Relaxed structures from a DFT study of gaseous OsF6; name: osmium hexafluoride

They can include metastable forms and fragments. An ion may have rearranged or come apart. Learned potentials proposed many of the starting structures.

The neutral form of OsF6 (6 F and 1 Os atoms, triplet), relaxed in ωB97X-D3(BJ):
7
pbc="F F F"
Os 0 0 0
F 0.651 -1.2 -1.217
F 1.208 1.227 -0.614
F -0.651 1.198 1.218
F 1.181 -0.587 1.275
F -1.21 -1.225 0.613
F -1.179 0.588 -1.275

The cation of OsF6 (6 F and 1 Os atoms, charge +1, doublet), relaxed in ωB97X-D3(BJ):
7
pbc="F F F"
Os 0 0 0
F 0.662 -1.208 -1.155
F 1.186 1.184 -0.563
F -0.662 1.208 1.155
F 1.16 -0.567 1.251
F -1.187 -1.184 0.563
F -1.16 0.567 -1.251

The anion of OsF6 (6 F and 1 Os atoms, charge -1, quartet), relaxed in ωB97X-D3(BJ):
7
pbc="F F F"
Os 0 0 0
F 0.652 -1.249 -1.257
F 1.24 1.279 -0.627
F -0.652 1.251 1.256
F 1.266 -0.608 1.263
F -1.24 -1.279 0.628
F -1.267 0.607 -1.262
